Relaxed structures: amorphous Si15Se62S23

A learned potential made each cell by melting and quenching, and DFT then relaxed it at 0 K.

A cell of the glass, with its volume free (23 S, 62 Se and 15 Si atoms), relaxed in r2SCAN+rVV10:
100
Lattice="14.5399 0 0 0 14.5399 0 0 0 14.5399" pbc="T T T"
S 9.509 0.026 0.141
S 14.395 2.399 0.066
S 9.27 7.561 0.11
Se 2.507 5.607 0.388
Se 1.101 9.561 0.569
S 11.833 4.131 0.662
Si 8.551 9.403 0.934
S 9.151 1.894 0.974
S 5.504 12.228 0.965
Se 0.293 13.086 1.007
Se 4.694 2.671 1.125
Si 5.138 10.131 1.181
Se 13.917 10.83 1.325
Se 10.957 13.494 1.417
Se 2.849 1.367 1.812
Se 4.287 4.827 1.844
S 6.702 8.868 1.863
Se 10.131 9.997 2.482
S 3.573 9.799 2.615
Se 9.624 12.245 2.931
Se 14.482 4.607 3.015
Se 0.565 13.872 3.178
Se 13.314 0.942 3.528
Se 10.306 4.187 3.603
Se 6.133 14.329 3.633
Se 1.798 5.681 3.883
Se 14.04 8.548 4.224
S 7.093 3.117 4.303
Si 4.613 9.703 4.487
Se 14.126 2.811 4.577
S 6.45 10.831 4.571
S 9.81 6.035 4.697
Se 4.997 7.468 4.734
Se 9.923 0.7 4.939
Se 3.729 2.295 4.966
Si 9.089 2.827 5
Si 5.869 1.513 5.087
Si 5.701 12.73 5.214
Se 3.428 12.679 5.303
Se 1.047 7.295 5.469
Se 12.246 8.522 5.741
Se 11.503 6.355 6.115
Se 6.957 7.632 6.067
Se 3.195 10.454 6.094
Se 4.619 3.953 6.463
S 12.74 13.004 6.465
S 9.737 11.27 6.646
Si 10.566 1.336 7.047
Se 6.964 13.249 7.019
Se 1.242 0.295 7.158
Se 9.512 3.356 7.194
Se 6.193 0.935 7.285
S 12.627 1.856 7.332
Se 6.665 5.987 7.628
Si 13.592 0.003 7.705
Si 11.098 12.527 7.712
Se 0.003 4.382 8.232
Se 2.015 5.655 8.271
Se 3.543 3.907 8.546
Se 9.24 8.181 8.52
Si 9.711 10.394 8.602
Se 10.007 14.339 8.64
S 5.57 9.064 8.951
Se 4.979 6.952 9.094
Se 3.965 12.932 9.235
Si 1.923 13.903 9.17
Se 13.091 5.927 9.27
S 11.548 11.194 9.326
Se 0.475 12.258 9.733
Si 7.497 8.963 9.844
Se 8.067 11.145 10.014
Se 13.462 14.045 9.955
Se 7.925 3.64 10.341
S 11.06 2.676 10.518
Se 1.8 1 10.82
Se 9.937 4.661 10.851
Se 14.193 6.924 11.102
Se 13.072 2.675 11.216
S 3.993 1.261 11.263
Si 4.211 13.687 11.402
Se 10.949 8.492 11.617
Se 7.361 7.622 11.672
S 6.069 12.942 12.143
Se 7.095 2.76 12.362
S 4.946 5.419 12.373
S 13.582 10.736 12.49
Se 0.887 9.636 12.644
Si 9.04 8.641 12.812
S 2.929 12.83 12.884
Se 3.064 4.454 12.991
Se 14.33 5.634 13.039
Se 13.039 1.353 13.292
S 6.48 4.591 13.433
Se 12.092 9.473 13.493
Si 4.762 11.94 13.523
Se 4.516 9.664 13.574
Se 8.469 10.718 13.63
Se 9.912 3.403 14.124
Se 1.711 1.079 14.343
Se 12.408 6.058 14.427

A cell of the glass, with its volume free (23 S, 62 Se and 15 Si atoms), relaxed in r2SCAN+rVV10:
100
Lattice="14.3635 0 0 0 14.3635 0 0 0 14.3635" pbc="T T T"
Si 12.69 4.441 0.14
Se 0.492 14.046 0.502
Se 2.423 10.62 0.68
S 5.669 11.608 0.796
S 0.159 4.496 1.214
Si 3.572 8.719 1.284
Se 12.7 14.284 1.299
S 2.223 7.071 1.417
Se 9.147 8.698 1.422
Se 7.874 2.533 1.458
Se 11.351 9.38 1.494
S 3.779 3.561 1.724
Se 3.73 1.312 1.765
Se 11.175 4.98 1.763
Se 10.619 11.624 2.105
Se 1.546 0.87 2.347
Se 5.814 12.847 2.589
S 9.668 2.025 2.701
Si 13.145 4.57 2.846
S 12.338 12.7 2.843
Se 6.35 7.42 3.086
Se 4.739 9.098 3.235
S 1.355 12.352 3.398
Se 8.714 0.092 3.517
Se 0.873 10.154 3.52
S 13.012 2.619 3.72
Se 4.927 5.832 4.228
S 6.141 3.982 4.251
Se 13.581 6.177 4.385
Se 7.078 11.829 4.392
Se 9.519 5.592 4.827
Se 3.03 12.438 4.802
Se 1.09 4.896 5.115
Se 8.951 9.224 5.196
Se 10.703 7.53 5.349
Si 14.168 3.038 5.443
Se 9.762 14.283 5.64
S 10.914 12.427 5.701
Si 0.874 10.043 5.803
Se 2.288 8.258 6.101
Se 1.271 1.438 6.218
Si 5.898 3.596 6.343
S 13.153 9.819 6.265
Se 6.279 1.33 6.434
Se 5.948 12.314 6.455
Se 9.27 4.202 6.698
Se 9.564 10.916 6.68
Se 1.777 11.925 6.773
Se 3.748 4.078 7.005
Se 12.646 3.038 7.131
Se 7.231 4.86 7.702
Se 4.387 6.284 7.726
Se 5.291 10.534 7.82
S 13.905 6.834 7.965
Si 0.014 1.908 8.07
Si 1.459 7.783 8.165
Si 13.292 8.881 8.184
Se 4.889 0.917 8.3
Se 7.561 7.871 8.938
S 11.361 9.239 8.983
S 10.614 13.922 9.044
S 13.997 0.047 9.085
Se 7.166 10.188 9.233
S 2.945 6.745 9.325
Se 0.767 9.668 9.28
Se 1.091 3.373 9.471
Se 8.394 2.227 9.806
Si 6.403 1.146 10.021
Si 12.199 0.527 10.111
S 11.8 2.637 10.215
Si 9.142 0.148 10.467
Se 7.169 13.414 10.625
Se 6.724 6.817 10.831
Se 3.478 12.496 10.808
Si 13.661 3.49 10.895
Se 13.433 5.738 11.054
Se 11.483 8.613 11.106
Se 3.424 1.499 11.566
S 5.517 2.277 11.579
Se 4.194 10.461 11.716
Se 8.835 6.47 12.061
S 12.278 14.028 12.05
Se 11.595 10.691 12.21
Se 0.657 11.631 12.158
S 1.465 8.094 12.455
Se 10.093 14.167 12.54
Se 0.028 2.421 12.753
Se 2.954 4.961 12.767
Si 2.207 10.069 12.836
Se 3.532 13.9 12.775
Se 12.23 6.128 13.084
S 13.378 10.716 13.431
S 12.374 2.496 13.71
Se 8.576 2.917 13.651
Si 2.804 7.009 13.72
Se 8.188 9.472 13.756
Se 8.215 5.354 13.938
S 4.683 8.052 13.922
Se 7.638 11.712 14.118
Se 4.675 4.275 14.265

A cell of the glass, with its volume free (23 S, 62 Se and 15 Si atoms), relaxed in r2SCAN+rVV10:
100
Lattice="14.4038 0 0 0 14.4038 0 0 0 14.4038" pbc="T T T"
S 2.088 1.095 0.044
S 8.552 1.891 0.016
S 9.047 5.377 0.407
S 1.716 9.208 0.506
Se 12.237 13.837 0.567
Si 6.53 2.099 0.735
Si 12.031 8.385 1.067
S 12.842 10.381 1.147
S 5.467 0.33 1.283
Si 8.831 3.48 1.408
S 3.128 6.226 1.447
Se 2.749 12.583 1.43
Se 0.269 4.288 1.677
Si 0.087 9.248 1.89
Si 2.012 1.487 2.146
Se 9.99 8.644 2.062
Si 9.273 6.499 2.228
S 13.51 7.386 2.221
Se 10.705 14.384 2.23
Si 2.777 9.42 2.333
Se 4.322 11.107 2.336
S 6.939 3.329 2.412
Se 14.302 2.147 2.626
S 3.408 2.952 2.836
Se 10.649 3.16 2.753
Si 2.233 4.756 2.755
Se 7.076 6.706 2.804
S 3.912 7.641 2.751
Se 2.239 13.94 3.324
Se 10.811 5.448 3.519
Se 7.973 0.142 3.676
S 1.129 9.827 3.656
Se 13.384 12.589 4.094
Se 12.049 0.068 4.218
S 2.149 5.713 4.652
Se 8.571 12.473 4.723
Se 6.078 0.633 4.942
S 5.979 9.354 4.888
Se 11.979 10.866 4.882
Si 6.869 7.414 4.959
Se 8.173 4.212 5.769
S 5.378 6.175 5.88
Se 4.074 2.944 6.022
Se 1.975 4.023 6.096
Se 12.897 3.112 6.178
Se 8.8 7.42 6.194
Se 0.719 0.433 6.466
Se 2.004 12.878 6.637
Se 10.88 2.009 6.842
Si 7.799 13.056 6.803
Si 6.5 9.901 6.895
Se 7.262 0.854 6.995
Se 8.78 9.696 6.991
S 12.143 11.107 7.072
Si 6.546 4.967 7.181
Se 5.821 12.029 7.293
Se 2.447 7.692 7.441
Se 9.662 3.815 7.596
Se 0.236 8.169 7.564
Se 11.187 12.971 7.739
S 1.643 1.694 8.091
Se 5.08 3.485 8.11
Se 13.526 4.194 8.131
S 3.545 9.59 8.143
Se 0.957 11.703 8.322
S 9.106 12.476 8.422
Se 5.505 8.638 8.536
Se 7.661 5.951 8.959
Se 0.017 2.359 9.385
Se 11.764 7.568 9.744
Se 14.068 7.722 9.905
Se 10.766 9.715 9.893
Se 8.642 1.134 10.129
Se 2.347 12.405 10.124
Se 7.12 4.39 10.712
Se 6.458 0.613 10.854
Se 6.148 11.223 10.916
S 8.862 3.134 11.099
Se 2.975 5.189 11.137
Se 3.687 7.415 11.235
Se 14.097 14.179 11.179
Se 2.154 10.459 11.351
S 12.178 0.751 11.83
Se 14.272 10.626 12.014
Se 13.877 4.575 12.125
Se 10.455 10.424 12.092
Si 6.187 13.151 12.141
Se 5.769 7.353 12.394
S 4.132 13.698 12.591
S 8.765 9.188 12.845
Si 7.045 10.456 12.871
Se 1.725 4.554 13.006
Se 0.063 12.727 12.999
Se 11.923 7.618 13.308
Se 5.099 2.902 13.552
Se 12.266 5.266 13.618
Se 12.681 1.493 13.819
Se 7.459 12.46 13.912
Se 5.624 9.05 14.036
Si 4.187 0.863 14.062

A cell of the glass, with its volume free (23 S, 62 Se and 15 Si atoms), relaxed in r2SCAN+rVV10:
100
Lattice="14.2419 0 0 0 14.2419 0 0 0 14.2419" pbc="T T T"
Se 5.495 6.073 0.213
Se 14.146 8.779 0.383
Si 9.298 13.537 0.393
S 1.093 12.115 0.454
Se 7.075 9.267 0.809
S 10.353 11.739 0.793
Se 13.089 5.34 0.964
S 5.04 13.253 1.004
S 2.164 1.058 1.24
Si 6.246 0.701 1.475
Si 1.123 10.29 1.56
Se 13.299 2.19 1.734
Se 4.075 4.857 1.653
Se 3.361 9.827 1.74
Si 6.643 7.237 1.825
Se 2.253 6.289 2.016
Si 1.088 13.609 1.987
Se 11.066 2.773 2.101
Si 3.745 0.078 2.323
Se 8.333 0.258 2.257
S 8.479 6.254 2.365
Se 10.718 8.924 2.597
Si 9.568 10.886 2.596
Se 13.208 14.134 2.566
Se 7.305 10.692 2.684
Se 7.643 4.237 2.829
Se 12.478 6.027 3.033
Si 3.365 7.989 3.109
S 5.125 1.458 3.164
Se 14.206 10.601 3.521
Se 2.532 12.988 3.692
Se 5.5 7.536 3.779
Se 11.237 4.103 3.973
Se 0.401 8.403 4.277
S 10.151 12.069 4.295
S 1.385 3.902 4.635
Se 1.485 1.714 4.81
Se 9.971 8.468 4.791
Se 6.926 4.359 5.041
S 2.483 8.472 5.013
Se 3.409 4.615 5.174
Se 6.492 12.296 5.475
S 12.418 1.209 5.677
Si 10.321 10.528 5.772
S 6.681 0.175 6.084
Se 4.581 11.184 6.299
Se 8.676 3.625 6.44
Se 11.651 6.058 6.517
Se 0.215 0.878 6.578
Se 12.325 10.977 6.844
Se 13.139 4.4 7.256
Si 3.113 5.286 7.338
Se 8.618 10.58 7.314
Se 11.272 1.616 7.493
Se 9.549 5.531 7.483
Se 5.177 6.24 7.488
Se 10.011 13.813 7.553
Se 1.485 6.852 7.754
Se 7.848 0.288 7.957
S 5.204 9.857 7.982
Se 4.493 2.426 8.193
S 2.613 3.613 8.583
Se 9.752 8.936 8.631
Si 11.62 10.214 8.89
Se 0.092 5.419 9.007
S 2.12 0.009 9.236
S 5.362 12.889 9.429
Se 4.994 6.995 9.706
Si 4.49 10.96 9.677
Se 2.206 10.714 9.787
Se 13.276 8.995 9.873
Se 12.594 13.327 10.058
Se 13.886 2.234 10.317
S 11.059 11.737 10.299
Si 3.957 14.204 10.345
Se 5.058 1.967 10.436
S 9.487 1.38 10.574
S 10.395 3.256 10.686
Si 1.709 12.761 10.73
Se 6.165 5.381 10.927
Se 8.332 6.25 10.875
Se 7.515 10.011 11.321
Se 2.421 5.736 11.564
Se 5.152 10.005 11.649
Se 11.825 8.684 11.719
S 14.052 12.839 11.692
Se 12.223 3.075 11.829
S 11.851 6.403 11.798
Se 1.198 2.238 12.114
S 3.203 13.345 12.16
Se 8.187 8.052 12.397
Si 9.008 1.142 12.627
Se 1.205 8.964 12.654
S 2.807 7.453 12.852
Se 7.796 13.467 12.895
Se 1.078 4.339 13.049
Se 8.066 3.061 13.526
S 10.75 0.596 13.765
Se 11.12 5.906 13.758
Se 5.939 2.185 13.962

A cell of the glass, with its volume free (23 S, 62 Se and 15 Si atoms), relaxed in r2SCAN+rVV10:
100
Lattice="14.4777 0 0 0 14.4777 0 0 0 14.4777" pbc="T T T"
S 0.907 4.621 0.227
S 13.595 7.68 0.248
Si 11.064 14.28 0.215
S 4.296 4.134 0.468
Se 8.907 13.692 0.669
Se 9.311 4.379 0.955
Se 5.577 0.63 1.184
Se 7.346 5.621 1.331
Si 0.503 6.441 1.276
Se 1.772 0.832 1.45
Se 2.497 7.445 1.661
Se 4.204 10.174 2.017
S 11.983 13.581 2.041
Se 3.636 14.07 2.022
Si 11.035 9.967 2.146
Se 9.001 2.478 2.327
Si 12.846 7.871 2.252
Se 10.569 7.726 2.367
Si 9.98 13.076 2.6
Se 2.156 11.108 2.775
Se 13.913 2.824 2.859
Se 13.116 9.974 3.095
S 1.5 2.282 3.184
S 13.995 6.331 3.184
S 9.547 11.07 3.18
Se 5.677 11.429 3.304
Se 5.058 6.951 4.058
S 9.551 14.256 4.341
Se 12.514 1.65 4.385
Se 8.907 3.387 4.48
Se 6.56 3.571 4.617
Se 0.196 13.043 4.61
Se 5.902 14.473 4.708
Se 7.257 6.768 4.87
Si 2.733 11.42 5.004
S 7.905 8.923 5.209
Se 3.701 5.52 5.328
Se 7.809 13.26 5.326
Se 4.864 10.709 5.428
Se 2.355 13.657 5.36
Se 9.911 8.481 5.894
Se 5.827 1.908 6.085
Se 11.962 4.753 6.259
Se 1.373 10.1 6.326
Se 13.071 2.654 6.399
Se 14.065 11.693 6.418
Se 2.332 6.584 6.955
S 5.607 7.853 7.705
Se 8.748 4.394 7.856
S 8.363 0.908 8.039
S 10.891 4.915 8.148
Se 13.38 7.724 8.082
Se 9.738 8.268 8.267
Si 4.028 6.62 8.482
Se 0.301 0.423 8.646
S 2.309 14.024 8.615
Se 4.804 4.515 8.945
Se 13.036 9.792 8.952
Se 9.692 13.919 8.988
S 8.267 2.666 9.125
S 4.125 10.932 9.11
Se 10.56 10.189 9.18
Se 14.33 4.222 9.394
Si 5.06 9.025 9.377
Se 0.082 6.505 9.841
Se 13.764 13.249 10.029
S 3.565 7.737 10.235
Se 6.293 13.486 10.239
Se 6.917 9.659 10.545
S 2.778 14.046 10.646
Si 5.471 11.407 10.736
S 11.6 2.071 10.783
Se 1.546 10.477 10.846
Se 8.511 13.438 11.01
Si 4.739 4.555 11.227
Si 1.205 12.707 11.241
Si 13.238 3.391 11.257
Se 10.108 7.401 11.332
Se 5.589 2.477 11.733
Se 10.355 5.151 11.726
S 2.655 4.626 11.797
Se 13.985 10.216 12.062
Se 5.933 6.169 12.299
Se 0.03 1.868 12.43
Si 12.342 1.137 12.561
S 4.414 11.266 12.596
Se 12.522 4.979 12.728
S 11.857 13.551 12.839
Se 7.414 3.015 13.201
Se 8.973 7.792 13.429
Se 1.046 13.103 13.496
Se 5.675 14.328 13.469
Se 9.066 10.058 13.731
Se 6.177 12.018 13.711
Si 2.81 5.2 13.849
S 2.979 7.331 13.966
Si 6.173 4.715 14.069
Se 0.341 10.915 14.146
S 11.427 1.867 14.372
Se 11.302 10.537 14.432

A cell of the glass, with its volume free (23 S, 62 Se and 15 Si atoms), relaxed in r2SCAN+rVV10:
100
Lattice="14.4758 0 0 0 14.4758 0 0 0 14.4758" pbc="T T T"
Si 4.228 6.437 0.449
Se 0.95 3.622 0.641
S 2.186 7.081 0.702
Se 12.856 5.484 0.897
Se 11.606 7.552 1.099
Se 4.445 4.304 1.159
Se 14.197 10.211 1.215
Se 3.436 12.224 1.415
Se 11.281 3.874 1.454
S 5.577 7.711 1.5
S 9.67 10.214 1.543
Se 1.176 1.435 1.571
Se 12.144 13.055 1.598
Se 10.745 0.461 1.665
Se 8.609 14 1.947
Se 4.646 14.147 2.177
S 1.492 12.688 2.332
Si 2.269 6.777 2.828
Se 8.945 6.8 2.834
Se 8.345 9.074 2.886
S 14.074 1.456 3.083
Se 3.322 4.756 3.253
Se 8.687 3.416 3.403
S 3.243 8.534 3.544
S 12.629 12.841 3.736
S 0.353 6.653 3.799
Se 6.955 1.975 4.103
Se 12.472 9.349 4.119
Si 4.154 13.151 4.167
Se 8.175 14.453 4.19
S 2.022 12.936 4.339
S 5.179 11.304 4.425
Se 11.313 11.32 4.635
S 10.114 6.327 4.712
Se 0.525 1.5 5.122
Se 0.06 10.023 5.116
Si 8.825 4.728 5.273
Si 0.821 7.924 5.49
Se 3.083 8.125 5.75
S 4.781 14.165 5.935
Se 6.729 5.264 5.976
Se 3.774 2.847 6.103
Si 5.756 12.285 6.226
Se 0.12 3.424 6.329
Se 2.244 4.598 6.263
S 7.855 12.188 6.506
S 13.938 13.376 6.926
Se 9.645 3.676 7.149
Se 11.913 14.023 7.188
Se 14.444 7.011 7.428
Se 7.457 8.695 7.674
Si 7.48 4.043 7.76
S 10.898 7.378 7.822
S 6.567 2.109 8.051
Si 7.258 10.918 8.131
Si 4.603 2.896 8.239
Se 5.021 11.36 8.178
Se 12.128 1.694 8.392
Se 0.097 11.825 8.446
Se 2.04 7.217 8.609
Si 9.486 8.699 8.701
S 10.257 10.693 8.69
Se 4.772 5.082 9.019
S 14.018 1.413 9.444
S 3.3 1.652 9.352
Se 2.19 9.276 9.647
Se 1.752 12.977 9.578
Se 7.047 5.134 9.716
Si 11.204 6.858 9.893
Se 8.544 11.502 9.936
Se 11.193 4.602 10.187
S 11.977 13.154 10.583
Se 13.078 7.89 10.73
Se 9.378 7.887 10.821
S 9.349 1.215 10.88
Si 13.455 0.148 11.074
Se 6.243 13.554 11.08
Se 4.106 2.104 11.384
Se 14.125 5.935 11.616
Se 0.996 13.776 11.719
Si 10.803 14.405 11.837
Se 2.839 3.979 11.931
Se 1.796 8.644 11.968
Si 7.979 0.171 12.12
Se 12.128 4.963 12.383
S 12.41 1.056 12.713
Se 0.777 3.24 12.824
S 5.015 6.686 12.952
Se 2.406 10.54 13.119
Se 9.4 13.188 13.15
Se 7.022 9.846 13.408
Se 5.574 13.674 13.39
Se 6.673 1.352 13.587
Se 9.324 9.577 13.9
Se 0.362 11.531 13.868
Se 9.901 3.372 14.006
Se 8.573 6.635 14.007
Si 6.542 7.702 14.08
Se 12.847 8.893 14.173
Se 7.824 4.348 14.369
